Relaxed structures: P-3m1 Sc2C(0001) on Fm-3m ThGe(100)

15 cells of Sc2C(0001) on 8 of ThGe(100), with [25-70] along [001]; the film is strained by +3.4% and −0.5% in the plane and +0.4% along its normal. The learned potential PET-MAD placed the film on the substrate, for up to three pairs of terminations. DFT then relaxed up to 6 Å on each side of the interface, with the rest of the substrate held and the rest of the film rigid, and the same atoms of each slab alone.

The interface (45 C, 32 Ge, 90 Sc and 32 Th atoms), relaxed in r2SCAN+rVV10:
199
Lattice="8.5902 8.5902 0 -8.5902 8.5902 0 0 0 38.4" pbc="T T F"
Ge -4.288 4.295 6.657
Ge 0.007 4.295 6.657
Ge -8.583 8.59 6.657
Ge -4.288 8.59 6.657
Ge 0.007 8.59 6.657
Ge 4.302 8.59 6.657
Ge -4.288 12.885 6.657
Ge 0.007 12.885 6.657
Th -2.142 2.148 6.826
Th -6.438 6.444 6.826
Th -2.142 6.444 6.826
Th 2.153 6.444 6.826
Th -6.438 10.739 6.826
Th -2.142 10.739 6.826
Th 2.153 10.739 6.826
Th -2.142 15.034 6.826
Th 0.002 0.004 9.776
Ge -2.15 2.153 9.758
Ge 2.146 2.153 9.758
Th -4.293 4.299 9.776
Th 0.002 4.299 9.776
Th 4.297 4.299 9.776
Ge -6.445 6.448 9.758
Ge -2.15 6.448 9.758
Ge 2.146 6.448 9.758
Ge 6.441 6.448 9.758
Th -4.293 8.595 9.776
Th 0.002 8.595 9.776
Th 4.297 8.595 9.776
Ge -2.15 10.743 9.758
Ge 2.146 10.743 9.758
Th 0.002 12.89 9.776
Ge 0.001 0.028 12.745
Ge -4.303 4.302 12.746
Ge 0.003 8.573 12.746
Ge -4.286 12.889 12.746
Ge -0.012 12.889 12.727
Th -2.14 2.176 12.794
Ge 0.021 4.302 12.755
Th -2.139 6.427 12.794
Th 2.176 6.449 12.805
Th 6.442 6.463 12.781
Ge -4.292 8.565 12.752
Ge 4.299 8.627 12.752
Th -6.417 10.742 12.805
Th -2.147 10.726 12.783
Th 2.123 10.741 12.8
Th 2.12 15.04 12.799
Th -0.002 0.122 15.605
Th 0.078 4.306 15.625
Th -4.308 8.516 15.617
Th 0.008 8.481 15.608
Th 4.295 8.675 15.617
Th -4.151 12.887 15.607
Th -0.103 12.886 15.57
Th 4.18 12.896 15.614
Ge 6.469 6.583 15.901
Ge -2.122 10.596 15.918
Ge -2.156 2.287 16.199
Ge -2.157 6.329 16.21
Ge 2.249 6.423 16.226
Ge -6.351 10.77 16.221
Ge 2.043 10.758 16.191
Ge 2.032 15.025 16.194
Sc 0.669 2.538 18.623
Sc -2.2 4.326 18.559
Sc -4.963 6.095 18.617
Sc 0.665 6.113 18.622
Sc -2.192 7.813 18.614
Sc 6.4 9.437 18.619
Sc 0.77 9.595 18.637
Sc 3.624 11.147 18.621
Sc -2.175 11.207 18.622
Sc 0.844 12.924 18.639
Sc -2.175 14.632 18.62
Sc 0.777 16.247 18.638
Sc 3.388 4.332 18.68
Sc 3.496 7.691 18.685
Sc -5.084 9.56 18.683
C -0.265 4.326 19.704
C -3.178 12.921 19.733
C -0.254 0.833 19.754
C -3.09 6.075 19.845
C 5.456 7.713 19.82
C -5.968 7.774 19.848
C -0.256 7.824 19.75
C -3.131 9.537 19.826
C -0.225 11.235 19.794
C 5.498 11.17 19.847
C 2.659 12.918 19.825
C -0.223 14.606 19.794
C 2.55 2.613 19.884
C 2.548 6.045 19.885
C 2.617 9.475 19.851
Sc -1.21 2.591 21.023
Sc -4.024 4.328 21.04
Sc -1.211 6.065 21.021
Sc 7.397 7.729 21.032
Sc -1.194 9.519 21.033
Sc -1.19 12.921 21.015
Sc 1.58 4.328 21.082
Sc 4.506 6.019 21.064
Sc -4.048 7.795 21.061
Sc 1.625 7.792 21.079
Sc -6.961 9.456 21.079
Sc 4.54 9.451 21.063
Sc -4.083 11.231 21.064
Sc 1.69 11.218 21.072
Sc 1.692 14.621 21.072
Sc -0.339 0.892 24.058
Sc 2.525 2.61 24.058
Sc -0.338 4.328 24.058
Sc -3.202 6.046 24.058
Sc 2.525 6.046 24.058
Sc -6.065 7.764 24.058
Sc -0.339 7.764 24.058
Sc 5.388 7.764 24.058
Sc -3.202 9.482 24.058
Sc 2.525 9.482 24.058
Sc -0.339 11.2 24.058
Sc 5.388 11.2 24.058
Sc -3.202 12.918 24.058
Sc 2.525 12.918 24.058
Sc -0.338 14.636 24.058
C -1.29 2.608 25.284
C -4.154 4.326 25.284
C 1.573 4.326 25.284
C -1.29 6.044 25.284
C 4.437 6.044 25.284
C -4.154 7.762 25.284
C 1.573 7.762 25.284
C 7.3 7.762 25.284
C -7.017 9.48 25.284
C -1.29 9.48 25.284
C 4.437 9.48 25.284
C -4.154 11.198 25.284
C 1.573 11.198 25.284
C -1.29 12.916 25.284
C 1.573 14.634 25.284
Sc 0.619 2.608 26.507
Sc -2.244 4.326 26.507
Sc 3.483 4.326 26.507
Sc -5.108 6.044 26.507
Sc 0.619 6.044 26.507
Sc -2.244 7.762 26.507
Sc 3.483 7.762 26.507
Sc -5.108 9.48 26.507
Sc 0.619 9.48 26.507
Sc 6.346 9.48 26.507
Sc -2.244 11.198 26.507
Sc 3.483 11.198 26.507
Sc 0.619 12.916 26.507
Sc -2.244 14.634 26.507
Sc 0.619 16.352 26.507
Sc -1.643 2.598 29.443
Sc 1.22 4.316 29.443
Sc -1.643 6.034 29.443
Sc 4.084 6.034 29.443
Sc -4.506 7.752 29.443
Sc 1.22 7.752 29.443
Sc 6.947 7.752 29.443
Sc -7.37 9.47 29.443
Sc -1.643 9.47 29.443
Sc 4.084 9.47 29.443
Sc -4.506 11.188 29.443
Sc 1.22 11.188 29.443
Sc -1.643 12.906 29.443
Sc 4.084 12.906 29.443
Sc 1.22 14.624 29.443
C 0.271 2.597 30.702
C -2.592 4.315 30.702
C 3.135 4.315 30.702
C -5.455 6.033 30.702
C 0.271 6.033 30.702
C 5.998 6.033 30.702
C -2.592 7.751 30.702
C 3.135 7.751 30.702
C -5.455 9.469 30.702
C 0.271 9.469 30.702
C 5.998 9.469 30.702
C -2.592 11.187 30.702
C 3.135 11.187 30.702
C 0.271 12.905 30.702
C 0.271 16.341 30.702
Sc -0.678 0.877 31.848
Sc 2.185 2.595 31.848
Sc -0.678 4.313 31.848
Sc -3.542 6.032 31.848
Sc 2.185 6.032 31.848
Sc -6.405 7.749 31.848
Sc -0.678 7.75 31.848
Sc 5.048 7.75 31.848
Sc -3.542 9.468 31.848
Sc 2.185 9.468 31.848
Sc -0.678 11.186 31.848
Sc 5.049 11.186 31.848
Sc -3.542 12.904 31.848
Sc 2.185 12.904 31.848
Sc -0.678 14.622 31.848

The strained slab of P-3m1 Sc2C(0001) alone (45 C and 90 Sc atoms), relaxed in r2SCAN+rVV10:
135
Lattice="8.5902 8.5902 0 -8.5902 8.5902 0 0 0 26.88" pbc="T T F"
Sc 0.533 2.619 6.841
Sc -2.331 4.337 6.841
Sc 3.396 4.337 6.841
Sc -5.194 6.055 6.841
Sc 0.533 6.055 6.841
Sc -2.331 7.773 6.841
Sc 3.396 7.773 6.841
Sc -5.194 9.491 6.841
Sc 0.533 9.491 6.841
Sc 6.26 9.491 6.841
Sc -2.331 11.209 6.841
Sc 3.396 11.209 6.841
Sc 0.533 12.927 6.841
Sc -2.331 14.645 6.841
Sc 0.533 16.363 6.841
C -0.408 0.901 7.906
C 2.456 2.619 7.906
C -0.408 4.337 7.906
C -3.271 6.055 7.906
C 2.455 6.055 7.906
C -6.135 7.773 7.906
C -0.408 7.773 7.906
C 5.319 7.773 7.906
C -3.271 9.491 7.906
C 2.456 9.491 7.906
C -0.408 11.209 7.906
C 5.319 11.209 7.906
C -3.271 12.927 7.906
C 2.455 12.927 7.906
C -0.408 14.645 7.906
Sc -1.379 2.619 9.237
Sc -4.242 4.337 9.237
Sc 1.485 4.337 9.237
Sc -1.379 6.055 9.237
Sc 4.348 6.055 9.237
Sc -4.242 7.773 9.237
Sc 1.485 7.773 9.237
Sc 7.212 7.773 9.237
Sc -7.105 9.491 9.237
Sc -1.379 9.491 9.237
Sc 4.348 9.491 9.237
Sc -4.242 11.209 9.237
Sc 1.485 11.209 9.237
Sc -1.379 12.928 9.237
Sc 1.485 14.645 9.237
Sc -0.612 0.904 12.213
Sc 2.251 2.622 12.213
Sc -0.612 4.34 12.213
Sc -3.475 6.058 12.213
Sc 2.251 6.058 12.213
Sc -6.339 7.776 12.213
Sc -0.612 7.776 12.213
Sc 5.115 7.776 12.213
Sc -3.475 9.494 12.213
Sc 2.251 9.494 12.213
Sc -0.612 11.212 12.213
Sc 5.115 11.212 12.213
Sc -3.476 12.93 12.213
Sc 2.251 12.93 12.213
Sc -0.612 14.648 12.213
C -1.564 2.62 13.439
C 1.3 4.338 13.439
C -1.564 6.056 13.439
C 4.163 6.056 13.439
C -4.427 7.774 13.439
C 1.3 7.774 13.439
C 7.026 7.774 13.439
C -7.291 9.492 13.439
C -1.564 9.492 13.439
C 4.163 9.492 13.439
C -4.427 11.21 13.439
C 1.3 11.21 13.439
C -1.564 12.928 13.439
C 4.163 12.928 13.439
C 1.3 14.646 13.439
Sc 0.346 2.62 14.661
Sc -2.518 4.338 14.661
Sc 3.209 4.338 14.661
Sc -5.381 6.056 14.661
Sc 0.346 6.056 14.661
Sc -2.518 7.774 14.661
Sc 3.209 7.774 14.661
Sc -5.381 9.492 14.661
Sc 0.346 9.492 14.661
Sc 6.072 9.492 14.661
Sc -2.518 11.21 14.661
Sc 3.209 11.21 14.661
Sc 0.346 12.928 14.661
Sc -2.518 14.646 14.661
Sc 0.346 16.364 14.661
Sc -1.917 2.61 17.598
Sc 0.947 4.328 17.598
Sc -1.917 6.046 17.598
Sc 3.81 6.046 17.598
Sc -4.78 7.764 17.598
Sc 0.947 7.764 17.598
Sc 6.673 7.764 17.598
Sc -7.644 9.482 17.598
Sc -1.917 9.482 17.598
Sc 3.81 9.482 17.598
Sc -4.78 11.2 17.598
Sc 0.947 11.2 17.598
Sc -1.917 12.918 17.598
Sc 3.81 12.918 17.598
Sc 0.947 14.636 17.598
C -0.002 2.609 18.857
C -2.866 4.327 18.857
C 2.861 4.327 18.857
C -5.729 6.045 18.857
C -0.002 6.045 18.857
C 5.725 6.045 18.857
C -2.866 7.763 18.857
C 2.861 7.763 18.857
C -5.729 9.481 18.857
C -0.002 9.481 18.857
C 5.725 9.481 18.857
C -2.866 11.199 18.857
C 2.861 11.199 18.857
C -0.002 12.917 18.857
C -0.002 16.354 18.857
Sc 1.911 2.607 20.002
Sc -0.952 4.325 20.002
Sc -3.815 6.043 20.002
Sc 1.911 6.043 20.002
Sc -6.679 7.761 20.002
Sc -0.952 7.761 20.002
Sc 4.775 7.761 20.002
Sc -3.815 9.48 20.002
Sc 1.912 9.48 20.002
Sc 7.638 9.48 20.002
Sc -0.952 11.198 20.002
Sc 4.775 11.198 20.002
Sc -3.815 12.916 20.002
Sc 1.912 12.916 20.002
Sc -0.952 14.634 20.002
